Relaxed structures: Pm-3m LuMg(100) on Fm-3m MgS(100)

1 cell of LuMg(100) on 1 of MgS(100), with [001] along [011]; the film is strained by −1.3% and −1.3% in the plane and +1.4% along its normal. The learned potential PET-MAD placed the film on the substrate, for up to three pairs of terminations. DFT then relaxed up to 6 Å on each side of the interface, with the rest of the substrate held and the rest of the film rigid, and the same atoms of each slab alone.

The interface (4 Lu, 11 Mg and 7 S atoms), relaxed in r2SCAN+rVV10:
22
Lattice="3.6629 0 0 0 3.6629 0 0 0 44.8" pbc="T T F"
S 1.83 1.828 6.812
Mg 3.66 3.662 6.996
Mg 1.831 1.831 9.424
S 3.662 3.66 9.503
Mg 0 0 12.067
S 1.831 1.831 12.067
S 0 0 14.657
Mg 1.831 1.831 14.657
Mg 0 0 17.247
S 1.831 1.831 17.247
Mg 1.832 1.831 19.824
S 0.001 0 19.86
S 1.833 1.831 22.396
Mg 0.001 0 22.558
Lu 1.832 1.831 25.005
Mg 0.001 0 26.782
Lu 1.832 1.831 28.638
Mg 0 0 30.484
Lu 1.832 1.831 32.366
Mg 0.002 3.66 34.205
Lu 1.833 1.83 36.078
Mg 0.001 3.659 38.011

The strained slab of Pm-3m LuMg(100) alone (4 Lu and 4 Mg atoms), relaxed in r2SCAN+rVV10:
8
Lattice="3.6629 0 0 0 3.6629 0 0 0 26.88" pbc="T T F"
Lu 1.835 1.833 6.922
Mg 0.004 0.001 8.715
Lu 1.836 1.832 10.577
Mg 0.004 0.002 12.444
Lu 1.836 1.833 14.326
Mg 0.006 3.662 16.165
Lu 1.837 1.832 18.039
Mg 0.005 3.661 19.971

The interface (4 Lu, 11 Mg and 7 S atoms), relaxed in r2SCAN+rVV10:
22
Lattice="3.6629 0 0 0 3.6629 0 0 0 44.8" pbc="T T F"
S 1.83 1.828 6.774
Mg 3.66 3.662 6.958
Mg 1.831 1.831 9.386
S 3.662 3.66 9.466
Mg 0 0 12.03
S 1.831 1.831 12.03
S 0 0 14.62
Mg 1.831 1.831 14.62
Mg 0 0 17.21
S 1.831 1.831 17.21
Mg 1.832 1.831 19.786
S 0 3.662 19.819
S 1.833 1.83 22.378
Mg 0.001 3.662 22.457
Mg 1.83 1.832 24.924
Lu 3.66 0.001 26.976
Mg 1.828 1.832 28.849
Lu 3.66 0.001 30.694
Mg 1.828 1.833 32.575
Lu 3.657 0.003 34.423
Mg 1.83 1.836 36.274
Lu 0 0.004 38.127

The strained slab of Pm-3m LuMg(100) alone (4 Lu and 4 Mg atoms), relaxed in r2SCAN+rVV10:
8
Lattice="3.6629 0 0 0 3.6629 0 0 0 26.88" pbc="T T F"
Mg 1.819 1.836 6.813
Lu 3.65 0.005 8.805
Mg 1.818 1.837 10.699
Lu 3.649 0.005 12.538
Mg 1.818 1.837 14.42
Lu 3.647 0.007 16.267
Mg 1.82 1.84 18.118
Lu 3.653 0.008 19.971
